Relaxed structures from a DFT study of the fcc Rh(111) / 12.4 Si atoms per nm² / fcc Rh(111) junction

They can include metastable forms and reference structures, such as a clean host or a free molecule. Learned potentials proposed many of the starting structures, and made any amorphous part.

The stack (Rh94Si7), relaxed in r2SCAN under constraints:
101
Lattice="8.0623 0 0 -4.0312 6.9822 0 0 0 36" pbc="T T F"
Rh 0 1.552 6.5
Rh 2.687 1.552 6.5
Rh 5.375 1.552 6.5
Rh -1.344 3.879 6.5
Rh 1.344 3.879 6.5
Rh 4.031 3.879 6.5
Rh -2.687 6.206 6.5
Rh 0 6.206 6.5
Rh 2.687 6.206 6.5
Rh 1.344 0.776 8.694
Rh 4.031 0.776 8.694
Rh 6.719 0.776 8.694
Rh 0 3.103 8.694
Rh 2.687 3.103 8.694
Rh 5.375 3.103 8.694
Rh -1.344 5.431 8.694
Rh 1.344 5.431 8.694
Rh 4.031 5.431 8.694
Rh -1.336 2.331 10.852
Rh 1.344 2.329 10.861
Rh 4.023 2.331 10.852
Rh -2.687 4.655 10.877
Rh 0.001 4.653 10.86
Rh 2.686 4.653 10.86
Rh -4.03 6.981 10.877
Rh -1.345 6.981 10.877
Rh 1.344 6.972 10.852
Rh 5.375 1.553 12.988
Rh 0 1.554 13.066
Rh 2.688 1.554 13.066
Rh -1.342 3.878 13.066
Rh 1.344 3.88 13.076
Rh 4.03 3.878 13.066
Rh -2.687 6.207 13.105
Rh 0.002 6.207 13.065
Rh 2.685 6.207 13.065
Rh 4.054 0.787 15.24
Rh 6.696 0.787 15.24
Rh 5.375 3.078 15.239
Rh 1.344 0.763 15.316
Rh -0.023 3.09 15.28
Rh 2.71 3.09 15.28
Rh -1.353 5.436 15.313
Rh 4.041 5.436 15.313
Rh 1.344 5.455 15.28
Si 1.344 3.877 17.099
Si 2.937 0.146 17.194
Si 7.812 0.146 17.194
Si 5.375 4.368 17.193
Rh -1.33 2.337 17.574
Rh 4.018 2.337 17.574
Rh 1.344 6.967 17.575
Rh 1.344 1.733 17.893
Rh -0.514 4.953 17.891
Rh 3.201 4.953 17.891
Rh -2.688 6.205 19.045
Rh 3.815 0.654 19.754
Rh 6.934 0.654 19.754
Rh 5.375 3.347 19.756
Rh -0.017 3.095 19.883
Rh 2.704 3.095 19.884
Rh 1.344 5.453 19.883
Si 1.343 1.157 20.291
Si -1.014 5.24 20.291
Si 3.701 5.24 20.291
Rh 5.375 1.552 22.023
Rh -2.688 6.207 21.956
Rh 1.343 3.881 22.089
Rh 0.017 6.248 22.15
Rh 2.67 6.248 22.15
Rh -0.043 1.549 22.15
Rh 2.73 1.549 22.15
Rh -1.369 3.845 22.152
Rh 4.056 3.845 22.152
Rh 0 0 24.333
Rh 2.687 0 24.333
Rh 1.344 2.33 24.334
Rh -2.688 4.656 24.333
Rh 0.001 4.655 24.334
Rh 2.686 4.655 24.334
Rh 5.375 0.016 24.366
Rh 4.043 2.322 24.365
Rh 6.707 2.322 24.365
Rh 1.344 0.777 26.507
Rh 4.031 0.777 26.507
Rh 6.718 0.777 26.507
Rh 0 3.105 26.507
Rh 2.687 3.105 26.507
Rh 5.375 3.105 26.507
Rh -1.344 5.432 26.507
Rh 1.344 5.432 26.507
Rh 4.031 5.432 26.507
Rh 0 1.553 28.701
Rh 2.687 1.553 28.701
Rh 5.375 1.553 28.701
Rh -1.344 3.881 28.701
Rh 1.344 3.881 28.701
Rh 4.031 3.881 28.701
Rh -2.688 6.208 28.701
Rh 0 6.208 28.701
Rh 2.687 6.208 28.701

The stack (Rh94Si7), relaxed in r2SCAN under constraints:
101
Lattice="8.0623 0 0 -4.0312 6.9822 0 0 0 36" pbc="T T F"
Rh 0 1.552 6.5
Rh 2.687 1.552 6.5
Rh 5.375 1.552 6.5
Rh -1.344 3.879 6.5
Rh 1.344 3.879 6.5
Rh 4.031 3.879 6.5
Rh -2.687 6.206 6.5
Rh 0 6.206 6.5
Rh 2.687 6.206 6.5
Rh 1.344 0.776 8.694
Rh 4.031 0.776 8.694
Rh 6.719 0.776 8.694
Rh 0 3.103 8.694
Rh 2.687 3.103 8.694
Rh 5.375 3.103 8.694
Rh -1.344 5.431 8.694
Rh 1.344 5.431 8.694
Rh 4.031 5.431 8.694
Rh 1.344 2.342 10.836
Rh 0.012 4.647 10.837
Rh 2.676 4.647 10.837
Rh 5.375 -0.001 10.869
Rh 4.031 2.326 10.869
Rh 6.718 2.326 10.869
Rh -2.688 4.656 10.868
Rh -4.03 6.981 10.868
Rh -1.346 6.981 10.868
Rh 0.025 6.171 13.05
Rh 2.662 6.171 13.05
Rh 0.017 1.592 13.052
Rh 2.67 1.592 13.052
Rh -1.301 3.874 13.052
Rh 3.988 3.874 13.052
Rh -2.688 6.207 13.113
Rh 5.375 1.55 13.246
Rh 1.344 3.878 13.179
Si 3.701 0.584 14.91
Si 7.05 0.583 14.911
Si 5.375 3.483 14.911
Rh 1.344 0.796 15.319
Rh -1.327 5.421 15.318
Rh 4.014 5.42 15.318
Rh -0.215 2.98 15.447
Rh 2.904 2.979 15.448
Rh 1.343 5.673 15.446
Rh 5.376 1.548 16.157
Rh 3.202 0.298 17.31
Rh 7.55 0.296 17.312
Rh 5.374 4.059 17.309
Rh 1.343 2.31 17.627
Rh -0.014 4.663 17.628
Rh 2.7 4.662 17.628
Si -1.094 2.471 18.008
Si 3.781 2.472 18.009
Si 1.344 6.694 18.009
Si -2.685 6.203 18.103
Rh 1.343 0.799 19.922
Rh 4.041 0.779 19.889
Rh 6.708 0.779 19.889
Rh 5.375 3.088 19.886
Rh -1.321 5.415 19.922
Rh 4.008 5.415 19.921
Rh 0.022 3.113 19.961
Rh 2.665 3.113 19.961
Rh 1.343 5.403 19.963
Rh 0.002 1.55 22.137
Rh 2.685 1.55 22.137
Rh 5.375 1.55 22.097
Rh -1.344 3.879 22.136
Rh 4.031 3.879 22.135
Rh -2.688 6.205 22.126
Rh -0.002 6.204 22.136
Rh 2.689 6.204 22.135
Rh 1.343 3.879 22.214
Rh 4.032 2.324 24.325
Rh 6.717 2.324 24.325
Rh -2.688 4.655 24.341
Rh -0.009 4.657 24.349
Rh 2.695 4.657 24.349
Rh -1.345 6.979 24.341
Rh 1.343 6.981 24.325
Rh 4.032 6.979 24.341
Rh 1.343 2.315 24.35
Rh 1.343 0.774 26.507
Rh 4.031 0.774 26.507
Rh 6.718 0.774 26.507
Rh 0 3.101 26.507
Rh 2.687 3.101 26.507
Rh 5.374 3.101 26.507
Rh -1.344 5.429 26.507
Rh 1.343 5.429 26.507
Rh 4.031 5.429 26.507
Rh 0 1.55 28.702
Rh 2.687 1.55 28.702
Rh 5.374 1.55 28.702
Rh -1.344 3.877 28.702
Rh 1.343 3.877 28.702
Rh 4.031 3.877 28.702
Rh -2.688 6.205 28.702
Rh 0 6.205 28.702
Rh 2.687 6.205 28.702

The stack (Rh94Si7), relaxed in r2SCAN under constraints:
101
Lattice="8.0623 0 0 -4.0312 6.9822 0 0 0 36" pbc="T T F"
Rh 0 1.552 6.5
Rh 2.687 1.552 6.5
Rh 5.375 1.552 6.5
Rh -1.344 3.879 6.5
Rh 1.344 3.879 6.5
Rh 4.031 3.879 6.5
Rh -2.687 6.206 6.5
Rh 0 6.206 6.5
Rh 2.687 6.206 6.5
Rh 1.344 0.776 8.694
Rh 4.031 0.776 8.694
Rh 6.719 0.776 8.694
Rh 0 3.103 8.694
Rh 2.687 3.103 8.694
Rh 5.375 3.103 8.694
Rh -1.344 5.431 8.694
Rh 1.344 5.431 8.694
Rh 4.031 5.431 8.694
Rh 5.375 0.006 10.858
Rh -1.339 2.323 10.873
Rh 1.344 2.316 10.867
Rh 4.027 2.323 10.873
Rh -2.687 4.661 10.861
Rh -0.004 4.654 10.857
Rh 2.691 4.654 10.857
Rh -4.03 6.981 10.873
Rh -1.344 6.981 10.873
Rh -1.354 3.872 13.048
Rh 1.344 3.871 13.014
Rh 4.042 3.872 13.048
Rh 0.013 6.214 13.042
Rh 2.674 6.214 13.042
Rh 0.018 1.537 13.099
Rh 2.67 1.537 13.099
Rh 5.375 1.559 13.075
Rh -2.687 6.224 13.079
Rh -0.009 3.152 15.218
Rh 2.696 3.152 15.218
Rh -1.275 5.413 15.211
Rh 3.962 5.413 15.211
Rh 4.072 0.759 15.276
Rh 6.678 0.759 15.276
Rh 5.375 3.121 15.303
Rh 1.344 5.417 15.363
Rh 1.344 0.788 15.564
Si -2.687 5.78 17.027
Si -0.303 1.86 17.168
Si 2.99 1.859 17.168
Rh 5.375 1.573 17.585
Rh 1.344 3.59 17.552
Rh -1.335 3.934 17.59
Rh 4.022 3.934 17.59
Si 1.344 5.871 17.69
Rh -0.74 6.652 17.861
Rh 3.428 6.652 17.861
Rh 1.344 1.222 18.956
Rh -2.687 5.191 19.652
Rh -1.185 2.37 19.77
Rh 3.872 2.37 19.77
Rh -0.03 4.804 19.782
Rh 2.717 4.804 19.782
Rh 5.375 0.154 19.854
Si 2.968 0.04 20.241
Si 7.782 0.04 20.241
Si 1.344 2.988 20.288
Rh 1.344 0.958 21.899
Rh 5.375 3.281 21.993
Rh 4.051 0.966 22.127
Rh 6.699 0.966 22.127
Rh -0.056 3.269 22.129
Rh 2.744 3.269 22.129
Rh -1.361 5.574 22.094
Rh 1.344 5.587 22.06
Rh 4.049 5.574 22.094
Rh -0.003 1.725 24.294
Rh 2.691 1.725 24.294
Rh 5.375 1.745 24.331
Rh -1.357 4.051 24.332
Rh 1.344 4.052 24.305
Rh 4.045 4.051 24.332
Rh -2.687 6.383 24.281
Rh 0.001 6.373 24.297
Rh 2.686 6.373 24.297
Rh 0 0.175 26.469
Rh 2.688 0.175 26.469
Rh 5.375 0.175 26.469
Rh -1.344 2.502 26.469
Rh 1.344 2.502 26.469
Rh 4.031 2.502 26.469
Rh -2.687 4.829 26.469
Rh 0 4.829 26.469
Rh 2.688 4.829 26.469
Rh 1.344 0.95 28.664
Rh 4.031 0.95 28.664
Rh 6.719 0.95 28.664
Rh 0 3.278 28.664
Rh 2.688 3.278 28.664
Rh 5.375 3.278 28.664
Rh -1.344 5.605 28.664
Rh 1.344 5.605 28.664
Rh 4.031 5.605 28.664

The stack (Rh94Si7), relaxed in r2SCAN under constraints:
101
Lattice="8.0623 0 0 -4.0312 6.9822 0 0 0 36" pbc="T T F"
Rh 0 1.552 6.5
Rh 2.687 1.552 6.5
Rh 5.375 1.552 6.5
Rh -1.344 3.879 6.5
Rh 1.344 3.879 6.5
Rh 4.031 3.879 6.5
Rh -2.687 6.206 6.5
Rh 0 6.206 6.5
Rh 2.687 6.206 6.5
Rh 1.344 0.776 8.694
Rh 4.031 0.776 8.694
Rh 6.719 0.776 8.694
Rh 0 3.103 8.694
Rh 2.687 3.103 8.694
Rh 5.375 3.103 8.694
Rh -1.344 5.431 8.694
Rh 1.344 5.431 8.694
Rh 4.031 5.431 8.694
Rh 1.344 2.341 10.832
Rh 0.012 4.647 10.833
Rh 2.675 4.647 10.833
Rh -1.343 2.327 10.873
Rh 4.03 2.327 10.872
Rh -2.687 4.658 10.865
Rh -4.028 6.981 10.864
Rh -1.347 6.981 10.864
Rh 1.344 6.979 10.872
Rh 0.018 1.585 13.048
Rh 2.669 1.586 13.047
Rh -1.307 3.879 13.048
Rh 3.995 3.88 13.046
Rh 0.019 6.174 13.045
Rh 2.669 6.174 13.044
Rh -2.687 6.208 13.099
Rh 1.343 3.878 13.172
Rh 5.374 1.55 13.253
Si 3.696 0.58 14.915
Si 7.047 0.583 14.914
Si 5.374 3.474 14.914
Rh 1.344 0.803 15.354
Rh -0.238 2.968 15.426
Rh 2.92 2.973 15.421
Rh -1.323 5.419 15.354
Rh 4.014 5.421 15.351
Rh 1.346 5.68 15.416
Rh 5.365 1.533 16.164
Rh 3.252 0.332 17.393
Rh 7.487 0.345 17.377
Rh 5.38 3.969 17.365
Si -2.698 6.189 17.439
Rh 1.349 2.326 17.573
Rh -0.002 4.667 17.574
Rh 2.7 4.668 17.575
Si -0.971 2.544 17.989
Si 3.67 2.539 17.982
Si 1.345 6.576 17.978
Rh 5.382 1.564 19.512
Rh 1.35 3.891 19.823
Rh -2.679 6.222 19.839
Rh 0.029 1.542 19.906
Rh 2.673 1.545 19.906
Rh -1.345 3.922 19.904
Rh 4.045 3.921 19.901
Rh -0.021 6.211 19.903
Rh 2.723 6.211 19.9
Rh 1.351 0.772 22.122
Rh 4.047 0.794 22.052
Rh 6.717 0.794 22.052
Rh 0.011 3.117 22.063
Rh 2.691 3.118 22.063
Rh 5.382 3.106 22.051
Rh 1.351 5.439 22.061
Rh -1.351 5.452 22.118
Rh 4.054 5.452 22.115
Rh -0.002 0.019 24.285
Rh 2.704 0.019 24.286
Rh 5.382 0.014 24.27
Rh -1.337 2.342 24.27
Rh 1.351 2.346 24.275
Rh 4.039 2.342 24.27
Rh -2.68 4.66 24.284
Rh 0.011 4.668 24.275
Rh 2.692 4.668 24.275
Rh 0.007 1.565 26.446
Rh 2.695 1.565 26.446
Rh 5.382 1.565 26.446
Rh -1.336 3.892 26.446
Rh 1.351 3.892 26.446
Rh 4.038 3.892 26.446
Rh -2.68 6.22 26.446
Rh 0.007 6.22 26.446
Rh 2.695 6.22 26.446
Rh 1.351 0.789 28.64
Rh 4.038 0.789 28.64
Rh 6.726 0.789 28.64
Rh 0.007 3.117 28.64
Rh 2.695 3.117 28.64
Rh 5.382 3.117 28.64
Rh -1.336 5.444 28.64
Rh 1.351 5.444 28.64
Rh 4.038 5.444 28.64

The stack (Rh94Si7), relaxed in r2SCAN under constraints:
101
Lattice="8.0623 0 0 -4.0312 6.9822 0 0 0 36" pbc="T T F"
Rh 0 1.552 6.5
Rh 2.687 1.552 6.5
Rh 5.375 1.552 6.5
Rh -1.344 3.879 6.5
Rh 1.344 3.879 6.5
Rh 4.031 3.879 6.5
Rh -2.687 6.206 6.5
Rh 0 6.206 6.5
Rh 2.687 6.206 6.5
Rh 1.344 0.776 8.694
Rh 4.031 0.776 8.694
Rh 6.719 0.776 8.694
Rh 0 3.103 8.694
Rh 2.687 3.103 8.694
Rh 5.375 3.103 8.694
Rh -1.344 5.431 8.694
Rh 1.344 5.431 8.694
Rh 4.031 5.431 8.694
Rh -1.339 2.325 10.854
Rh 1.344 2.332 10.865
Rh 4.026 2.325 10.854
Rh -2.687 4.661 10.854
Rh 0.008 4.66 10.854
Rh 2.68 4.66 10.854
Rh -1.341 6.981 10.866
Rh 1.344 6.974 10.852
Rh 4.028 6.981 10.866
Rh 5.375 1.553 13.022
Rh -1.345 3.877 13.022
Rh 4.033 3.877 13.022
Rh 0.004 1.549 13.074
Rh 2.683 1.549 13.074
Rh 1.344 3.88 13.089
Rh -2.687 6.21 13.072
Rh 0 6.205 13.086
Rh 2.687 6.205 13.086
Rh 5.375 4.615 15.249
Rh 0.002 0.005 15.336
Rh 2.685 0.005 15.336
Rh 5.375 0.004 15.297
Rh 1.344 2.327 15.338
Rh 4.069 2.351 15.25
Rh 6.681 2.351 15.25
Rh -0.003 4.656 15.3
Rh 2.69 4.657 15.3
Si 1.342 5.429 17.141
Si -0.245 1.696 17.182
Si 2.932 1.696 17.182
Si -2.688 5.929 17.181
Rh 5.375 1.536 17.585
Rh -1.328 3.892 17.585
Rh 4.016 3.892 17.585
Rh 1.344 3.278 17.911
Rh -0.52 6.511 17.91
Rh 3.206 6.51 17.909
Rh 1.342 0.774 19.058
Rh -1.131 2.208 19.754
Rh 3.817 2.207 19.754
Rh -2.688 4.895 19.757
Rh 5.374 0.025 19.893
Rh -0.018 4.647 19.893
Rh 2.705 4.647 19.893
Si 1.343 2.707 20.302
Si -1.016 6.793 20.302
Si 3.701 6.793 20.302
Rh 1.343 0.776 21.968
Rh 5.374 3.105 22.031
Rh 1.343 5.433 22.098
Rh 4.049 0.818 22.158
Rh 6.7 0.818 22.158
Rh -0.044 3.101 22.158
Rh 2.73 3.101 22.158
Rh -1.37 5.397 22.16
Rh 4.056 5.397 22.16
Rh 0 1.552 24.34
Rh 2.687 1.552 24.34
Rh 1.343 3.883 24.342
Rh -2.688 6.208 24.34
Rh 0.001 6.208 24.343
Rh 2.685 6.208 24.343
Rh 5.374 1.568 24.374
Rh -1.356 3.874 24.373
Rh 4.042 3.874 24.373
Rh -0.001 0.002 26.515
Rh 2.687 0.002 26.515
Rh 5.374 0.002 26.515
Rh -1.344 2.33 26.515
Rh 1.343 2.33 26.515
Rh 4.031 2.33 26.515
Rh -2.688 4.657 26.515
Rh -0.001 4.657 26.515
Rh 2.687 4.657 26.515
Rh 1.343 0.778 28.709
Rh 4.031 0.778 28.709
Rh 6.718 0.778 28.709
Rh -0.001 3.105 28.709
Rh 2.687 3.105 28.709
Rh 5.374 3.105 28.709
Rh -1.344 5.433 28.709
Rh 1.343 5.433 28.709
Rh 4.031 5.433 28.709

The stack (Rh94Si7), relaxed in r2SCAN under constraints:
101
Lattice="8.0623 0 0 -4.0312 6.9822 0 0 0 36" pbc="T T F"
Rh 0 1.552 6.5
Rh 2.687 1.552 6.5
Rh 5.375 1.552 6.5
Rh -1.344 3.879 6.5
Rh 1.344 3.879 6.5
Rh 4.031 3.879 6.5
Rh -2.687 6.206 6.5
Rh 0 6.206 6.5
Rh 2.687 6.206 6.5
Rh 1.344 0.776 8.694
Rh 4.031 0.776 8.694
Rh 6.719 0.776 8.694
Rh 0 3.103 8.694
Rh 2.687 3.103 8.694
Rh 5.375 3.103 8.694
Rh -1.344 5.431 8.694
Rh 1.344 5.431 8.694
Rh 4.031 5.431 8.694
Rh 0 4.655 10.841
Rh -0.001 0.001 10.87
Rh 2.682 0.004 10.857
Rh 5.377 0.002 10.854
Rh 1.347 2.326 10.858
Rh 4.032 2.327 10.864
Rh 6.718 2.326 10.854
Rh 2.691 4.653 10.859
Rh 5.37 4.658 10.858
Rh -1.327 3.897 13.027
Rh 1.318 3.893 13.035
Rh -0.009 6.181 13.026
Rh 0.007 1.541 13.08
Rh 2.703 1.549 13.082
Rh 5.375 1.551 13.069
Rh 4.04 3.864 13.083
Rh -2.702 6.214 13.099
Rh 2.698 6.205 13.08
Rh 1.347 2.349 15.249
Rh -1.299 2.374 15.236
Rh 1.326 6.922 15.236
Rh 4.054 2.316 15.32
Rh 2.669 4.645 15.251
Rh -2.649 4.659 15.283
Rh -1.326 6.95 15.282
Rh -0.002 4.658 15.385
Rh 8.054 0.007 15.498
Si 1.589 0.942 17.129
Si 6.289 1.024 17.064
Si 4.012 5.137 17.128
Rh 2.723 3.084 17.52
Rh 4.041 0.734 17.569
Rh 0.045 2.908 17.597
Rh 5.417 3.115 17.57
Rh 1.544 5.496 17.6
Rh -1.629 5.596 17.711
Rh 7.78 0.166 18.439
Rh 2.088 1.034 19.478
Rh 4.179 4.657 19.477
Rh 5.692 1.369 19.833
Rh -1.247 3.803 19.777
Rh 1.478 3.802 19.794
Rh 0.114 6.161 19.779
Si 3.689 2.525 19.888
Si 0.018 1.866 20.176
Si 2.425 6.036 20.175
Si -2.153 5.897 20.323
Rh -3.87 6.889 21.791
Rh -1.197 2.249 22.147
Rh 1.52 2.25 22.091
Rh 4.223 2.216 22.122
Rh 2.843 4.542 22.092
Rh 0.145 4.571 22.058
Rh 1.484 6.895 22.147
Rh -2.556 4.519 22.16
Rh -1.16 6.936 22.16
Rh 1.494 0.685 24.299
Rh 6.881 0.682 24.311
Rh 0.168 3.015 24.309
Rh 2.859 3.004 24.332
Rh -1.188 5.341 24.322
Rh 1.504 5.33 24.31
Rh 4.184 5.346 24.299
Rh 4.19 0.689 24.381
Rh 5.529 3.009 24.38
Rh 0.159 1.46 26.489
Rh 2.846 1.46 26.489
Rh 5.534 1.46 26.489
Rh -1.185 3.788 26.489
Rh 1.503 3.788 26.489
Rh 4.19 3.788 26.489
Rh -2.528 6.115 26.489
Rh 0.159 6.115 26.489
Rh 2.846 6.115 26.489
Rh -1.185 2.236 28.683
Rh 1.503 2.236 28.683
Rh 4.19 2.236 28.683
Rh -2.528 4.563 28.683
Rh 0.159 4.563 28.683
Rh 2.846 4.563 28.683
Rh -3.872 6.891 28.683
Rh -1.185 6.891 28.683
Rh 1.503 6.891 28.683

The stack (Rh93Si7), relaxed in r2SCAN under constraints:
100
Lattice="8.0623 0 0 -4.0312 6.9822 0 0 0 36" pbc="T T F"
Rh 0 1.552 6.5
Rh 2.687 1.552 6.5
Rh 5.375 1.552 6.5
Rh -1.344 3.879 6.5
Rh 1.344 3.879 6.5
Rh 4.031 3.879 6.5
Rh -2.687 6.206 6.5
Rh 0 6.206 6.5
Rh 2.687 6.206 6.5
Rh 1.344 0.776 8.694
Rh 4.031 0.776 8.694
Rh 6.719 0.776 8.694
Rh 0 3.103 8.694
Rh 2.687 3.103 8.694
Rh 5.375 3.103 8.694
Rh -1.344 5.431 8.694
Rh 1.344 5.431 8.694
Rh 4.031 5.431 8.694
Rh 1.344 2.342 10.837
Rh 0.012 4.647 10.837
Rh 2.676 4.648 10.846
Rh 5.375 0.004 10.871
Rh 8.061 0 10.856
Rh 4.036 2.323 10.871
Rh 6.718 2.326 10.877
Rh 5.373 4.653 10.857
Rh -1.347 6.981 10.861
Rh 0.015 1.581 13.047
Rh 2.672 1.576 13.036
Rh -1.31 3.876 13.049
Rh 4.005 3.876 13.048
Rh 0.012 6.18 13.036
Rh 2.672 6.184 13.047
Rh -2.693 6.203 13.08
Rh 1.351 3.882 13.198
Rh 5.385 1.556 13.335
Si 3.753 0.614 14.927
Si 7.047 0.606 14.966
Si 5.394 3.472 14.966
Rh 1.367 0.759 15.317
Rh 3.993 5.408 15.292
Rh -1.347 5.462 15.323
Rh 2.961 2.913 15.413
Rh -0.238 2.966 15.425
Rh 1.316 5.756 15.413
Rh 5.382 1.555 16.409
Rh 7.692 0.125 17.405
Rh 5.299 4.275 17.405
Rh 1.389 2.184 17.499
Rh 2.62 4.615 17.498
Rh -0.097 4.758 17.5
Si -1.985 6.615 17.474
Si -0.993 2.528 17.836
Si 3.688 2.467 17.857
Si 1.292 6.613 17.857
Rh 5.315 1.516 19.421
Rh -2.799 6.142 19.624
Rh 2.608 1.464 19.748
Rh 1.27 3.835 19.731
Rh -0.117 6.181 19.745
Rh -0.025 1.498 19.766
Rh -1.402 3.883 19.765
Rh 3.948 3.867 19.779
Rh 2.636 6.14 19.778
Rh 3.969 2.268 21.915
Rh 6.627 2.275 21.91
Rh -1.438 6.928 21.944
Rh 1.261 6.957 21.914
Rh 1.265 2.29 21.957
Rh -0.071 4.605 21.955
Rh 2.597 4.602 21.957
Rh 5.301 4.606 21.971
Rh 3.952 6.942 21.971
Rh 1.262 0.728 24.147
Rh 3.945 0.725 24.124
Rh 6.632 0.73 24.132
Rh 5.294 3.05 24.133
Rh -0.083 3.054 24.134
Rh 2.615 3.052 24.141
Rh -1.425 5.381 24.146
Rh 1.264 5.392 24.141
Rh 3.947 5.381 24.148
Rh -0.08 1.504 26.309
Rh 2.608 1.504 26.309
Rh 5.295 1.504 26.309
Rh -1.423 3.832 26.309
Rh 1.264 3.832 26.309
Rh 3.952 3.832 26.309
Rh -2.767 6.159 26.309
Rh -0.08 6.159 26.309
Rh 2.608 6.159 26.309
Rh 1.264 2.28 28.503
Rh 3.952 2.28 28.503
Rh 6.639 2.28 28.503
Rh -0.08 4.608 28.503
Rh 2.608 4.608 28.503
Rh 5.295 4.608 28.503
Rh -1.423 6.935 28.503
Rh 1.264 6.935 28.503
Rh 3.952 6.935 28.503

The stack (Rh93Si7), relaxed in r2SCAN under constraints:
100
Lattice="8.0623 0 0 -4.0312 6.9822 0 0 0 36" pbc="T T F"
Rh 0 1.552 6.5
Rh 2.687 1.552 6.5
Rh 5.375 1.552 6.5
Rh -1.344 3.879 6.5
Rh 1.344 3.879 6.5
Rh 4.031 3.879 6.5
Rh -2.687 6.206 6.5
Rh 0 6.206 6.5
Rh 2.687 6.206 6.5
Rh 1.344 0.776 8.694
Rh 4.031 0.776 8.694
Rh 6.719 0.776 8.694
Rh 0 3.103 8.694
Rh 2.687 3.103 8.694
Rh 5.375 3.103 8.694
Rh -1.344 5.431 8.694
Rh 1.344 5.431 8.694
Rh 4.031 5.431 8.694
Rh 0.012 0.001 10.869
Rh 5.372 0.003 10.853
Rh -1.337 2.333 10.864
Rh 1.346 2.322 10.878
Rh 4.021 2.322 10.862
Rh 2.687 4.648 10.858
Rh -2.684 4.665 10.857
Rh -0.001 4.658 10.862
Rh -1.337 6.975 10.865
Rh 5.374 1.557 13.044
Rh 2.682 6.207 13.017
Rh 0.008 1.534 13.08
Rh 2.661 1.559 13.119
Rh -1.354 3.892 13.062
Rh 1.359 3.877 13.077
Rh 4.023 3.87 13.058
Rh -2.678 6.221 13.092
Rh 0.014 6.21 13.066
Rh 6.655 0.737 15.199
Rh 4.03 0.82 15.223
Rh -0.043 3.123 15.19
Si 2.715 3.055 15.196
Rh 3.997 5.404 15.197
Rh -1.28 5.453 15.249
Rh 5.325 3.099 15.252
Rh 1.436 5.29 15.419
Rh 1.388 0.855 15.562
Si -0.429 1.712 17.138
Si -2.793 5.783 17.151
Rh 5.29 1.592 17.445
Rh 1.533 3.085 17.41
Rh 4.021 3.782 17.423
Rh -1.294 3.917 17.504
Rh 2.949 6.374 17.515
Rh -0.732 6.843 17.602
Si 0.882 5.26 17.721
Rh 1.032 0.716 18.78
Rh 3.664 2.157 19.563
Rh 6.788 2.192 19.64
Rh 2.547 4.56 19.574
Rh -2.826 4.906 19.61
Rh 1.178 6.977 19.616
Rh -0.165 4.629 19.777
Si 1.203 2.644 20.057
Si 3.481 6.715 20.081
Si -1.213 6.819 20.071
Rh 1.179 0.744 21.725
Rh 5.217 3.07 21.834
Rh 2.569 3.07 21.944
Rh 1.201 5.403 21.931
Rh 3.897 0.772 21.953
Rh 6.544 0.775 21.967
Rh -0.176 3.068 21.977
Rh -1.522 5.385 21.973
Rh 3.893 5.363 21.961
Rh -0.159 1.519 24.138
Rh 2.528 1.518 24.128
Rh 1.193 3.85 24.145
Rh -2.846 6.174 24.138
Rh -0.152 6.175 24.142
Rh 5.218 1.536 24.175
Rh -1.513 3.841 24.169
Rh 3.885 3.839 24.174
Rh 2.532 6.174 24.153
Rh 1.189 2.297 26.315
Rh 3.876 2.297 26.315
Rh 6.564 2.297 26.315
Rh -0.155 4.624 26.315
Rh 2.532 4.624 26.315
Rh 5.22 4.624 26.315
Rh -1.499 6.951 26.315
Rh 1.189 6.951 26.315
Rh 3.876 6.951 26.315
Rh 1.189 0.745 28.509
Rh 3.876 0.745 28.509
Rh 6.564 0.745 28.509
Rh -0.155 3.072 28.509
Rh 2.532 3.072 28.509
Rh 5.22 3.072 28.509
Rh -1.499 5.4 28.509
Rh 1.189 5.4 28.509
Rh 3.876 5.4 28.509
